Relaxed point defects in Ca4Tb3PrAl4Te16 (P1)

Each is one defect in a periodic cell, named by the atoms that it adds and removes. Nearby atoms may have rearranged, and its site needn't be the most stable one. Unless it was free, the lattice is the bulk crystal's, which may come from another functional.

Ca in place of one Te atom (Al8Ca9Pr2Tb6Te31, charge +3, atomic moments summing to 0.3 μB), relaxed in r2SCAN+rVV10:
56
Lattice="0.0499 8.9465 7.1657 -0.0376 -8.9561 7.1589 15.3975 0.0003 -0.0193" pbc="T T T"
Te 10.272 0.202 1.653
Te 6.464 2.186 1.839
Te 14.332 2.167 1.823
Te 6.366 -2.258 1.862
Te 2.689 0.179 1.856
Al 1.44 2.252 2.821
Ca 3.661 -2.271 3.536
Tb 7.757 -0.078 3.549
Tb 7.698 4.432 3.596
Ca 11.789 2.167 3.805
Al 14.129 -2.218 4.251
Te 12.888 -4.401 5.297
Te 1.122 -2.375 5.3
Te 8.867 -2.303 5.334
Te 12.827 -0.272 5.326
Te 5.262 -0.177 5.338
Te 8.992 2.17 5.253
Te 1.206 6.576 5.34
Te 8.918 6.643 5.326
Te 1.127 -6.765 5.42
Te 5.207 -4.319 5.408
Te 1.293 2.207 5.393
Te 5.234 4.625 5.383
Te 12.879 4.598 5.385
Al 6.467 -2.237 6.427
Al 6.513 6.673 6.431
Pr 3.88 -6.755 6.939
Ca 11.865 -6.596 7.124
Ca 0.005 -0.12 7.148
Pr 3.966 2.188 7.071
Tb 15.399 4.421 7.137
Tb 0.009 -4.438 7.207
Ca 11.399 -2.246 7.224
Ca 11.441 6.628 7.181
Ca 0.231 8.763 7.246
Al 8.756 -6.724 7.887
Al 8.94 2.189 7.854
Te 10.007 4.414 8.766
Te 14.048 6.628 8.836
Te 10.18 -4.709 8.925
Te 2.552 -4.607 8.911
Te 14.016 -2.323 8.93
Te 10.278 0.187 8.906
Te 14.345 2.169 8.924
Te 2.549 4.328 8.945
Te 6.424 -2.279 9.024
Te 2.582 0.14 8.996
Te 6.555 2.158 9.005
Al 1.343 2.226 9.98
Ca 11.726 2.523 10.375
Ca 3.692 -2.213 10.689
Tb 7.815 -0.087 10.68
Tb 7.693 4.455 10.729
Al 14.13 -2.311 11.521
Te 9.188 2.185 12.436
Te 5.335 -0.17 12.524

Pr in place of one Te atom (Al8Ca8Pr3Tb6Te31, charge +1), loosely relaxed in r2SCAN+rVV10:
56
Lattice="0.0499 8.9465 7.1657 -0.0376 -8.9561 7.1589 15.3975 0.0003 -0.0193" pbc="T T T"
Te 14.066 -2.177 1.73
Te 10.263 0.115 1.792
Te 2.496 0.248 1.914
Al 1.087 2.363 2.83
Tb 7.725 -4.389 3.532
Tb 7.727 -0.048 3.463
Ca 3.707 -2.202 3.557
Ca 11.715 2.225 3.715
Pr 4.236 2.296 3.671
Al 14.095 -2.225 4.317
Te 1.15 -2.203 5.347
Te 12.853 -0.146 5.306
Te 8.878 2.243 5.279
Te 1.312 -6.616 5.45
Te 5.203 -4.273 5.384
Te 12.872 -4.327 5.351
Te 8.874 -2.189 5.357
Te 1.416 2.393 5.428
Te 12.971 4.578 5.359
Te 8.841 6.683 5.439
Te 5.273 -0.124 5.491
Al 6.212 6.183 6.18
Al 6.519 -2.303 6.476
Ca 15.257 -8.884 7.089
Pr 4.017 -6.748 7.053
Tb 15.345 -4.368 7.086
Ca 15.345 0.049 7.134
Ca 11.487 -2.173 7.206
Tb 15.396 4.612 7.197
Ca 11.489 6.673 7.184
Pr 3.984 2.253 7.292
Al 9.199 -6.726 7.881
Al 9.03 2.238 7.906
Te 6.653 -6.612 8.863
Te 14.142 -6.573 8.897
Te 10.3 -4.602 8.913
Te 14.116 -2.232 8.888
Te 10.18 0.136 8.934
Te 14.29 2.365 8.939
Te 10.245 4.319 8.918
Te 6.395 6.678 8.922
Te 2.529 -4.557 8.987
Te 2.486 0.203 9.025
Te 6.612 2.246 9.038
Te 2.531 4.443 9.004
Te 6.36 -2.225 9.09
Al 1.267 2.334 10.019
Tb 7.917 -4.371 10.699
Ca 3.64 -2.099 10.739
Tb 7.771 -0.017 10.847
Ca 11.775 2.215 10.777
Al 14.087 -2.24 11.475
Te 1.138 -2.211 12.533
Te 12.797 -0.193 12.456
Te 9.042 2.293 12.463
Te 5.253 -0.27 12.611

Pr in place of one Te atom (Al8Ca8Pr3Tb6Te31, charge +3), loosely relaxed in r2SCAN+rVV10:
56
Lattice="0.0499 8.9465 7.1657 -0.0376 -8.9561 7.1589 15.3975 0.0003 -0.0193" pbc="T T T"
Ca 15.372 -0.082 0.063
Te 2.67 0.127 1.739
Te 13.962 -2.22 1.803
Te 10.176 0.193 1.806
Te 6.285 -2.21 1.856
Al 1.423 2.141 2.648
Ca 3.597 -2.283 3.536
Tb 7.679 0.024 3.532
Ca 11.686 2.201 3.722
Al 13.955 -2.248 4.39
Te 8.764 -2.214 5.313
Te 5.14 -0.167 5.311
Te 8.961 2.238 5.297
Te 1.322 2.488 5.253
Te 5.21 4.674 5.295
Te 5.158 -4.284 5.366
Te 1.034 -2.303 5.351
Te 12.743 -0.194 5.423
Te 12.853 4.706 5.405
Te 1.188 6.725 5.425
Te 8.872 6.737 5.406
Te 12.755 -4.312 5.508
Al 6.382 -2.204 6.428
Al 6.446 6.707 6.432
Tb 0.092 -4.86 6.531
Ca 15.383 0.155 6.898
Pr 4.128 -6.755 7.004
Pr 4.073 2.262 7.027
Ca 11.175 -2.189 7.211
Tb 15.3 4.59 7.322
Ca 11.396 6.811 7.26
Al 9.035 -6.658 7.886
Al 9.046 2.274 7.894
Te 2.384 -4.535 8.69
Te 2.526 0.059 8.73
Te 14.255 -6.596 8.838
Te 14.276 2.203 8.938
Te 2.539 4.299 8.919
Te 10.191 4.392 8.91
Te 6.579 -6.619 8.958
Te 10.27 -4.61 8.982
Te 6.412 -2.202 9.023
Te 10.263 0.203 8.965
Te 6.589 2.224 8.954
Al 1.343 2.128 9.802
Pr 15.148 -4.092 10.523
Ca 3.686 -2.178 10.622
Tb 7.77 -4.414 10.745
Tb 7.798 0.01 10.737
Tb 7.726 4.502 10.683
Ca 11.704 2.346 10.784
Al 13.813 -1.528 11.212
Te 1.539 1.871 12.393
Te 5.223 -0.175 12.466
Te 8.987 2.299 12.45
Te 12.736 0.185 12.785

Pr in place of one Te atom (Al8Ca8Pr3Tb6Te31, charge +5), loosely relaxed in r2SCAN+rVV10:
56
Lattice="0.0499 8.9465 7.1657 -0.0376 -8.9561 7.1589 15.3975 0.0003 -0.0193" pbc="T T T"
Ca 0.273 -0.17 0.202
Te 10.264 0.243 1.704
Te 6.398 -2.245 1.86
Te 2.768 0.225 1.89
Te 6.408 2.21 1.857
Te 14.36 2.23 1.872
Al 1.535 2.297 2.837
Ca 3.705 -2.28 3.506
Tb 7.682 -0.057 3.591
Tb 7.594 4.431 3.672
Ca 11.786 2.148 3.925
Al 14.136 -2.158 4.207
Te 12.887 -4.388 5.224
Te 1.132 -2.366 5.211
Te 8.855 -2.289 5.312
Te 8.961 2.178 5.27
Te 1.213 6.62 5.34
Te 8.907 6.637 5.328
Te 5.216 -4.312 5.407
Te 12.844 -0.284 5.389
Te 5.22 -0.185 5.365
Te 1.303 2.295 5.39
Te 5.169 4.661 5.422
Te 12.854 4.678 5.381
Al 6.464 -2.232 6.43
Al 6.502 6.692 6.438
Pr 3.877 -6.735 6.885
Tb 0.08 -4.427 7.103
Ca 0.107 -0.085 7.075
Pr 3.983 2.194 7.091
Pr 11.847 -6.483 7.21
Ca 11.311 -2.227 7.213
Tb 15.409 4.434 7.215
Ca 11.299 6.604 7.29
Al 8.678 -6.725 7.913
Al 8.897 2.149 7.867
Te 14.028 -2.284 8.804
Te 9.997 4.351 8.781
Te 13.988 6.675 8.799
Te 2.557 -4.557 8.869
Te 10.248 0.155 8.917
Te 14.34 2.143 8.886
Te 10.149 -4.671 8.996
Te 6.449 -2.294 9.022
Te 2.588 0.141 8.993
Te 6.533 2.155 9.038
Te 2.535 4.327 8.967
Al 1.331 2.208 9.971
Ca 11.725 2.467 10.326
Ca 3.727 -2.19 10.666
Tb 7.785 -0.105 10.681
Tb 7.678 4.466 10.723
Al 14.513 -2.984 11.16
Te 5.327 -0.159 12.529
Te 9.199 2.182 12.47
Te 1.126 2.124 12.58

Pr in place of one Te atom (Al8Ca8Pr3Tb6Te31, charge -1, atomic moments summing to 0.9 μB), relaxed in r2SCAN+rVV10:
56
Lattice="0.0499 8.9465 7.1657 -0.0376 -8.9561 7.1589 15.3975 0.0003 -0.0193" pbc="T T T"
Te 6.41 -2.233 1.831
Te 10.253 0.143 1.8
Te 2.501 0.162 1.794
Al 1.186 2.332 2.773
Tb 7.748 -4.4 3.544
Tb 7.714 -0.006 3.531
Ca 3.748 -2.139 3.572
Pr 4.164 2.33 3.597
Ca 11.712 2.254 3.686
Tb 7.5 4.423 3.774
Al 14.076 -2.202 4.325
Te 1.144 -2.22 5.321
Te 8.981 2.195 5.331
Te 1.272 -6.631 5.383
Te 5.216 -4.301 5.364
Te 12.856 -4.317 5.361
Te 8.853 -2.207 5.396
Te 12.86 -0.138 5.365
Te 1.419 2.377 5.448
Te 12.94 4.597 5.376
Te 8.865 6.632 5.376
Te 5.244 -0.102 5.512
Al 6.237 6.208 6.272
Al 6.459 -2.282 6.469
Pr 3.974 -6.774 7.006
Ca 15.271 -8.899 7.099
Tb 15.372 -4.393 7.089
Pr 4.136 2.57 7.115
Ca 0.058 0.043 7.181
Tb 15.418 4.58 7.177
Ca 11.441 6.705 7.179
Ca 11.443 -2.236 7.26
Al 9.148 -6.686 7.916
Al 9.042 2.215 7.944
Te 6.609 -6.715 8.808
Te 14.181 -6.585 8.92
Te 2.535 -4.524 8.858
Te 14.119 -2.226 8.885
Te 2.71 0.322 8.933
Te 14.326 2.337 8.942
Te 10.274 4.314 8.923
Te 14.079 6.742 8.894
Te 10.208 0.123 8.972
Te 2.519 4.535 9
Te 10.054 -4.555 9.076
Te 6.36 -2.246 9.078
Te 6.635 2.222 9.056
Al 1.359 2.332 9.941
Ca 3.649 -2.151 10.684
Ca 11.794 2.223 10.783
Tb 7.777 -0.064 10.868
Al 14.083 -2.25 11.475
Te 1.135 -2.215 12.505
Te 12.814 -0.188 12.46
Te 9.073 2.27 12.477
Te 5.249 -0.285 12.59

Pr in place of one Te atom (Al8Ca8Pr3Tb6Te31, charge -3), relaxed in r2SCAN+rVV10:
56
Lattice="0.0499 8.9465 7.1657 -0.0376 -8.9561 7.1589 15.3975 0.0003 -0.0193" pbc="T T T"
Ca 15.367 0.063 0.031
Te 10.283 0.079 1.803
Te 6.368 -2.202 1.869
Te 2.607 0.36 1.928
Al 1.234 2.438 2.844
Tb 7.657 -4.347 3.482
Tb 7.685 -0.067 3.51
Ca 3.814 -2.062 3.6
Ca 11.756 2.2 3.677
Pr 4.372 2.712 3.733
Al 14.096 -2.2 4.299
Te 1.155 -2.207 5.321
Te 8.939 -2.232 5.322
Te 9.086 2.146 5.282
Te 12.869 -4.293 5.356
Te 5.244 -4.176 5.425
Te 12.927 -0.122 5.366
Te 12.955 4.61 5.353
Te 1.237 -6.595 5.464
Te 5.238 0.067 5.508
Te 1.45 2.417 5.465
Al 5.564 4.705 5.474
Te 8.481 6.443 5.566
Al 6.543 -2.096 6.414
Pr 3.996 -6.619 7.016
Tb 15.366 -4.346 7.127
Ca 11.267 6.66 7.061
Ca 11.45 -2.165 7.237
Ca 0.097 0.066 7.191
Tb 0.027 4.604 7.215
Pr 4.109 2.581 7.278
Al 9.195 -6.762 7.874
Al 9.052 2.183 7.906
Te 6.666 -6.747 8.79
Te 10.364 -4.671 8.88
Te 2.478 -4.399 8.949
Te 14.094 -2.176 8.909
Te 14.293 2.343 8.94
Te 10.259 4.292 8.926
Te 13.992 6.751 8.869
Te 14.224 -6.552 8.962
Te 6.422 -2.246 9.005
Te 10.182 0.092 9.02
Te 2.617 0.286 9.041
Te 6.681 2.146 9.074
Te 2.433 4.551 9.123
Al 1.309 2.322 10.014
Tb 7.828 -4.507 10.666
Ca 3.792 -2.102 10.802
Ca 11.754 2.214 10.79
Tb 7.689 -0.168 10.988
Al 14.089 -2.196 11.511
Te 1.132 -2.189 12.537
Te 12.812 -0.152 12.532
Te 5.163 0.028 12.531
Te 9.048 2.254 12.454

Pr in place of one Te atom (Al8Ca8Pr3Tb6Te31, charge +2, atomic moments summing to 0.5 μB), relaxed in r2SCAN+rVV10:
56
Lattice="0.0499 8.9465 7.1657 -0.0376 -8.9561 7.1589 15.3975 0.0003 -0.0193" pbc="T T T"
Te 2.657 0.068 1.706
Te 10.188 0.185 1.805
Te 6.308 -2.212 1.861
Al 1.425 2.068 2.69
Tb 7.706 -4.432 3.536
Ca 3.61 -2.292 3.545
Tb 7.687 0.028 3.541
Ca 11.704 2.207 3.722
Al 13.989 -2.246 4.358
Te 1.06 -2.275 5.337
Te 8.803 -2.198 5.34
Te 5.149 -0.161 5.334
Te 8.966 2.245 5.3
Te 1.306 2.405 5.282
Te 5.228 4.667 5.32
Te 12.815 4.738 5.335
Te 5.191 -4.29 5.376
Te 12.749 -4.306 5.447
Te 12.776 -0.191 5.407
Te 8.883 6.736 5.391
Al 6.407 -2.201 6.428
Al 6.465 6.712 6.432
Tb 0.02 -4.704 6.726
Pr 4.039 -6.743 7.006
Ca 15.378 0.078 6.997
Pr 4.025 2.272 7.041
Ca 11.278 -2.201 7.23
Tb 15.293 4.587 7.165
Ca 11.429 6.804 7.246
Ca 15.417 8.866 7.153
Al 9.024 -6.672 7.89
Al 9.034 2.276 7.898
Te 2.466 -4.614 8.808
Te 2.535 0.116 8.827
Te 14.269 -6.723 8.89
Te 6.568 -6.635 8.944
Te 10.251 0.193 8.946
Te 14.268 2.244 8.903
Te 2.5 4.337 8.897
Te 10.204 4.388 8.9
Te 14.053 6.696 8.934
Te 10.26 -4.616 8.967
Te 6.399 -2.198 9.026
Te 6.58 2.247 8.96
Al 1.304 2.195 9.851
Pr 15.138 -4.111 10.438
Tb 7.76 -4.422 10.73
Ca 3.68 -2.178 10.659
Tb 7.791 0.018 10.736
Ca 11.723 2.335 10.765
Al 13.743 -1.568 11.137
Te 1.117 -2.211 12.49
Te 5.243 -0.165 12.487
Te 1.458 2.031 12.451
Te 9.006 2.294 12.451
Te 12.705 0.159 12.738

Pr in place of one Te atom (Al8Ca8Pr3Tb6Te31, charge +4, atomic moments summing to 0.4 μB), loosely relaxed in r2SCAN+rVV10:
56
Lattice="0.0499 8.9465 7.1657 -0.0376 -8.9561 7.1589 15.3975 0.0003 -0.0193" pbc="T T T"
Ca 0.249 -0.159 0.197
Te 10.281 0.178 1.772
Te 6.487 2.207 1.796
Te 6.38 -2.26 1.86
Te 2.757 0.232 1.894
Te 14.353 2.218 1.878
Al 1.505 2.307 2.828
Ca 3.694 -2.274 3.519
Tb 7.708 -0.061 3.559
Tb 7.631 4.436 3.632
Ca 11.781 2.155 3.898
Al 14.14 -2.155 4.227
Te 12.868 -4.355 5.212
Te 1.134 -2.374 5.241
Te 8.854 -2.288 5.308
Te 8.956 2.173 5.265
Te 1.209 6.618 5.344
Te 8.897 6.642 5.334
Te 5.208 -4.306 5.402
Te 12.849 -0.266 5.397
Te 5.231 -0.182 5.357
Te 1.304 2.299 5.391
Te 5.18 4.655 5.403
Te 12.856 4.675 5.398
Al 6.468 -2.234 6.429
Al 6.493 6.693 6.438
Pr 3.898 -6.724 6.913
Tb 0.017 -4.465 7.092
Ca 0.095 -0.078 7.083
Pr 3.988 2.194 7.075
Pr 11.79 -6.529 7.162
Ca 11.32 -2.248 7.208
Tb 15.402 4.43 7.226
Ca 11.316 6.648 7.286
Al 8.81 -6.712 7.921
Al 8.908 2.149 7.862
Te 14.032 -2.287 8.81
Te 10.024 4.347 8.767
Te 14.007 6.671 8.813
Te 2.528 -4.549 8.855
Te 10.244 0.138 8.901
Te 14.315 2.151 8.91
Te 6.444 -2.271 9.021
Te 2.585 0.147 8.988
Te 6.533 2.158 9.021
Te 2.537 4.322 8.968
Te 10.191 -4.63 9.058
Al 1.318 2.207 9.97
Ca 11.674 2.426 10.409
Ca 3.725 -2.199 10.656
Tb 7.796 -0.076 10.699
Tb 7.698 4.448 10.721
Al 14.501 -2.977 11.171
Te 9.127 2.205 12.417
Te 5.3 -0.165 12.527
Te 1.153 2.118 12.581

Tb in place of one Te atom (Al8Ca8Pr2Tb7Te31, charge +1, atomic moments summing to 1.1 μB), relaxed in r2SCAN+rVV10:
56
Lattice="0.0499 8.9465 7.1657 -0.0376 -8.9561 7.1589 15.3975 0.0003 -0.0193" pbc="T T T"
Te 10.258 0.124 1.83
Te 2.445 0.222 1.834
Te 6.404 -2.249 1.918
Al 1.058 2.366 2.783
Tb 4.165 2.121 3.507
Tb 7.747 -4.416 3.641
Ca 3.713 -2.175 3.576
Tb 7.772 -0.053 3.573
Ca 11.675 2.23 3.746
Tb 7.661 4.435 3.684
Al 14.068 -2.208 4.31
Te 1.289 -6.633 5.335
Te 1.143 -2.242 5.3
Te 1.558 2.421 5.35
Te 12.967 4.585 5.335
Te 5.175 -4.252 5.433
Te 12.857 -4.317 5.366
Te 12.903 -0.123 5.365
Te 8.882 2.207 5.399
Te 8.843 -2.195 5.486
Te 5.229 -0.038 5.492
Te 8.757 6.544 5.503
Al 6.168 6.008 6.428
Al 6.45 -2.257 6.539
Pr 4.013 -6.87 6.875
Tb 15.371 -4.404 7.048
Pr 4.438 2.879 6.964
Ca 0.123 0.079 7.121
Tb 15.401 4.625 7.15
Ca 11.445 6.655 7.184
Ca 11.526 -2.186 7.291
Al 9.161 -6.712 7.942
Al 9.01 2.198 8.032
Te 2.836 0.574 8.743
Te 6.57 -6.748 8.864
Te 14.103 -6.558 8.873
Te 2.626 -4.672 8.921
Te 14.253 -2.207 8.864
Te 14.371 2.357 8.897
Te 2.566 4.594 8.884
Te 14.093 6.765 8.875
Te 10.15 0.08 9.033
Te 10.237 4.307 8.973
Te 10.104 -4.566 9.051
Te 6.281 -2.249 9.145
Te 6.6 2.191 9.18
Al 1.398 2.427 9.884
Ca 3.412 -1.916 10.444
Ca 11.818 2.211 10.764
Tb 7.734 -0.116 10.961
Al 14.086 -2.241 11.449
Te 12.751 -0.224 12.434
Te 1.134 -2.187 12.496
Te 9.055 2.23 12.521
Te 5.147 -0.533 12.65
Ca 15.256 0.073 14.21

Tb in place of one Te atom (Al8Ca8Pr2Tb7Te31, charge +3), loosely relaxed in r2SCAN+rVV10:
56
Lattice="0.0499 8.9465 7.1657 -0.0376 -8.9561 7.1589 15.3975 0.0003 -0.0193" pbc="T T T"
Te 2.605 0.074 1.679
Te 13.972 -2.166 1.786
Te 10.189 0.181 1.776
Te 6.3 -2.2 1.867
Al 1.403 2.074 2.658
Tb 7.691 -4.429 3.532
Tb 7.717 0.015 3.54
Ca 3.621 -2.259 3.552
Ca 11.68 2.183 3.703
Al 13.966 -2.225 4.379
Te 1.049 -2.255 5.345
Te 8.791 -2.213 5.339
Te 5.17 -0.156 5.323
Te 8.965 2.249 5.295
Te 1.31 2.416 5.274
Te 5.201 4.7 5.305
Te 5.167 -4.281 5.379
Te 12.755 -0.182 5.435
Te 12.907 4.658 5.367
Te 8.858 6.758 5.406
Te 12.763 -4.308 5.471
Al 6.401 -2.202 6.439
Al 6.438 6.733 6.441
Tb 0.071 -4.75 6.613
Pr 4.097 -6.724 7.047
Ca 15.364 0.118 6.991
Pr 4.091 2.274 7.024
Ca 15.359 8.9 7.11
Ca 11.228 -2.202 7.237
Ca 11.409 6.779 7.222
Tb 15.317 4.624 7.338
Al 9.031 -6.662 7.885
Al 9.042 2.278 7.891
Te 2.333 -4.533 8.796
Te 2.545 0.116 8.771
Te 14.238 -6.548 8.859
Te 14.285 2.256 8.947
Te 2.562 4.339 8.903
Te 10.199 4.389 8.907
Te 6.579 -6.632 8.973
Te 10.254 -4.613 8.985
Te 6.394 -2.195 9.033
Te 10.242 0.197 8.953
Te 6.591 2.248 8.965
Al 1.35 2.19 9.819
Ca 3.673 -2.148 10.642
Tb 15.231 -4.275 10.678
Tb 7.786 0.023 10.739
Tb 7.759 -4.403 10.75
Ca 11.702 2.329 10.776
Al 13.772 -1.753 11.037
Te 1.504 1.99 12.42
Te 1.096 -2.254 12.495
Te 5.218 -0.137 12.491
Te 8.997 2.302 12.45
Te 12.722 0.024 12.596

Tb in place of one Te atom (Al8Ca8Pr2Tb7Te31, charge +5), loosely relaxed in r2SCAN+rVV10:
56
Lattice="0.0499 8.9465 7.1657 -0.0376 -8.9561 7.1589 15.3975 0.0003 -0.0193" pbc="T T T"
Ca 0.235 -0.182 0.172
Te 10.325 0.293 1.652
Te 14.278 2.198 1.797
Te 6.4 -2.239 1.865
Te 2.725 0.219 1.885
Te 6.428 2.212 1.865
Al 1.476 2.287 2.821
Ca 3.701 -2.273 3.513
Tb 7.73 -0.058 3.575
Tb 7.602 4.442 3.684
Ca 11.805 2.143 3.916
Al 14.127 -2.19 4.222
Te 1.123 -2.401 5.216
Te 12.848 -4.427 5.286
Te 8.867 -2.292 5.309
Te 5.253 -0.17 5.343
Te 8.98 2.184 5.265
Te 1.219 6.604 5.338
Te 8.908 6.65 5.337
Te 5.22 -4.303 5.418
Te 12.836 -0.305 5.383
Te 1.277 2.279 5.378
Te 5.176 4.664 5.421
Te 12.858 4.671 5.383
Al 6.476 -2.22 6.429
Al 6.5 6.699 6.442
Pr 3.879 -6.73 6.906
Tb 0.055 -4.461 7.099
Ca 0.097 -0.104 7.074
Pr 3.979 2.187 7.067
Ca 11.301 -2.213 7.234
Tb 15.411 4.422 7.217
Tb 11.772 -6.394 7.25
Ca 11.313 6.61 7.285
Al 8.691 -6.696 7.908
Al 8.902 2.156 7.866
Te 14.025 -2.301 8.805
Te 10 4.358 8.783
Te 13.991 6.641 8.816
Te 2.52 -4.568 8.88
Te 10.255 0.173 8.936
Te 14.35 2.132 8.894
Te 10.164 -4.655 9.01
Te 6.465 -2.283 9.024
Te 2.594 0.132 8.975
Te 6.534 2.158 9.031
Te 2.551 4.322 8.954
Al 1.348 2.204 9.964
Ca 11.743 2.479 10.346
Ca 3.733 -2.193 10.658
Tb 7.79 -0.087 10.696
Tb 7.681 4.466 10.724
Al 14.514 -2.986 11.163
Te 5.322 -0.153 12.53
Te 9.244 2.208 12.485
Te 1.153 2.112 12.572

Tb in place of one Te atom (Al8Ca8Pr2Tb7Te31, charge -1, atomic moments summing to 1 μB), relaxed in r2SCAN+rVV10:
56
Lattice="0.0499 8.9465 7.1657 -0.0376 -8.9561 7.1589 15.3975 0.0003 -0.0193" pbc="T T T"
Te 10.231 0.117 1.829
Te 2.482 0.194 1.821
Te 6.419 -2.261 1.892
Al 1.148 2.348 2.78
Tb 4.144 2.224 3.534
Tb 7.738 -4.418 3.62
Ca 3.756 -2.136 3.573
Tb 7.69 0.005 3.571
Ca 11.681 2.235 3.713
Tb 7.484 4.369 3.792
Al 14.078 -2.213 4.312
Te 1.281 -6.627 5.335
Te 1.154 -2.239 5.299
Te 12.97 4.596 5.345
Te 5.173 -4.283 5.383
Te 12.876 -4.327 5.372
Te 8.826 -2.187 5.449
Te 12.898 -0.138 5.371
Te 8.969 2.184 5.387
Te 1.526 2.419 5.397
Te 8.793 6.556 5.441
Te 5.213 -0.033 5.489
Al 6.194 6.045 6.374
Al 6.416 -2.251 6.489
Pr 3.979 -6.821 6.945
Pr 4.363 2.847 6.909
Ca 15.253 -8.868 7.075
Tb 0.024 -4.413 7.096
Ca 0.135 0.067 7.139
Tb 0.052 4.61 7.158
Ca 11.428 6.664 7.185
Ca 11.465 -2.233 7.279
Al 9.118 -6.713 7.959
Al 9.019 2.181 8.014
Te 6.533 -6.736 8.849
Te 2.836 0.511 8.794
Te 14.157 -6.562 8.912
Te 2.597 -4.605 8.907
Te 14.187 -2.209 8.855
Te 14.372 2.357 8.892
Te 2.564 4.609 8.911
Te 14.089 6.753 8.874
Te 10.18 0.075 9.039
Te 10.256 4.293 8.969
Te 10.029 -4.573 9.095
Te 6.313 -2.274 9.118
Te 6.609 2.199 9.123
Al 1.415 2.411 9.882
Ca 3.527 -1.984 10.527
Ca 11.818 2.212 10.774
Tb 7.717 -0.119 10.926
Al 14.081 -2.233 11.446
Te 1.132 -2.17 12.476
Te 12.778 -0.206 12.459
Te 9.057 2.225 12.514
Te 5.188 -0.458 12.665

Tb in place of one Te atom (Al8Ca8Pr2Tb7Te31, charge +2, atomic moments summing to 0.6 μB), loosely relaxed in r2SCAN+rVV10:
56
Lattice="0.0499 8.9465 7.1657 -0.0376 -8.9561 7.1589 15.3975 0.0003 -0.0193" pbc="T T T"
Te 2.607 0.059 1.689
Te 10.185 0.168 1.772
Te 6.309 -2.204 1.872
Al 1.4 2.061 2.684
Tb 7.709 -4.424 3.54
Tb 7.705 0.029 3.536
Ca 3.617 -2.266 3.563
Ca 11.692 2.183 3.7
Al 13.994 -2.236 4.347
Te 8.806 -2.194 5.349
Te 5.168 -0.141 5.337
Te 8.966 2.254 5.293
Te 1.292 2.397 5.288
Te 5.22 4.694 5.319
Te 12.877 4.679 5.301
Te 5.194 -4.284 5.384
Te 12.779 -4.308 5.448
Te 1.057 -2.258 5.355
Te 12.776 -0.188 5.41
Te 8.87 6.748 5.396
Al 6.407 -2.191 6.434
Al 6.454 6.737 6.442
Tb 0.017 -4.645 6.835
Pr 4.011 -6.706 7.046
Ca 15.36 0.077 7.036
Pr 4.034 2.292 7.042
Ca 15.375 8.887 7.1
Ca 11.285 -2.21 7.235
Tb 15.319 4.592 7.188
Ca 11.448 6.769 7.207
Al 9.016 -6.676 7.886
Al 9.032 2.276 7.894
Te 2.54 0.148 8.836
Te 14.24 -6.686 8.899
Te 2.454 -4.592 8.864
Te 10.23 0.189 8.945
Te 14.273 2.27 8.917
Te 2.522 4.362 8.903
Te 10.204 4.387 8.899
Te 14.061 6.72 8.917
Te 6.565 -6.636 8.951
Te 10.248 -4.622 8.966
Te 6.389 -2.189 9.033
Te 6.582 2.258 8.967
Al 1.31 2.229 9.862
Tb 15.215 -4.249 10.53
Tb 7.756 -4.412 10.731
Ca 3.673 -2.143 10.666
Tb 7.776 0.026 10.745
Ca 11.724 2.323 10.768
Al 13.795 -1.749 11.012
Te 1.079 -2.236 12.439
Te 9.008 2.299 12.448
Te 5.229 -0.131 12.512
Te 1.424 2.107 12.474
Te 12.731 0.021 12.586

Tb in place of one Te atom (Al8Ca8Pr2Tb7Te31, charge +4, atomic moments summing to 0.4 μB), loosely relaxed in r2SCAN+rVV10:
56
Lattice="0.0499 8.9465 7.1657 -0.0376 -8.9561 7.1589 15.3975 0.0003 -0.0193" pbc="T T T"
Ca 15.312 -0.003 0.026
Te 2.641 0.066 1.651
Te 6.284 -2.208 1.844
Te 13.959 -2.172 1.791
Te 10.143 0.19 1.759
Al 1.446 2.058 2.631
Ca 3.619 -2.265 3.537
Tb 7.66 0.04 3.508
Ca 11.641 2.149 3.667
Al 13.954 -2.231 4.388
Te 1.045 -2.253 5.33
Te 8.758 -2.186 5.282
Te 5.133 -0.153 5.301
Te 8.949 2.246 5.288
Te 1.361 2.451 5.258
Te 5.159 4.718 5.265
Te 5.159 -4.272 5.364
Te 12.74 -0.181 5.429
Te 12.919 4.677 5.363
Te 8.856 6.733 5.41
Te 12.759 -4.314 5.491
Al 6.387 -2.188 6.415
Al 6.425 6.723 6.423
Tb 0.086 -4.755 6.581
Ca 15.378 0.159 6.909
Pr 4.113 -6.731 6.989
Pr 4.16 2.282 7.027
Ca 11.142 -2.2 7.179
Ca 11.347 6.782 7.289
Tb 15.332 4.596 7.423
Al 9.013 -6.633 7.877
Al 9.043 2.256 7.883
Te 2.528 0.126 8.725
Te 2.344 -4.529 8.777
Te 6.555 -6.599 8.945
Te 14.248 -6.515 8.878
Te 14.272 2.226 8.934
Te 2.578 4.335 8.893
Te 10.189 4.375 8.895
Te 10.26 -4.602 8.987
Te 6.435 -2.181 9.005
Te 10.266 0.195 8.953
Te 6.602 2.225 8.981
Al 1.35 2.184 9.804
Ca 3.719 -2.117 10.555
Tb 7.749 -4.407 10.739
Tb 15.329 -4.354 10.706
Tb 7.819 0.012 10.747
Tb 7.727 4.518 10.685
Ca 11.692 2.352 10.758
Al 13.884 -1.879 11.606
Te 1.484 1.962 12.401
Te 9.005 2.314 12.445
Te 1.09 -2.222 12.513
Te 5.22 -0.145 12.456
Te 12.693 0.06 12.671
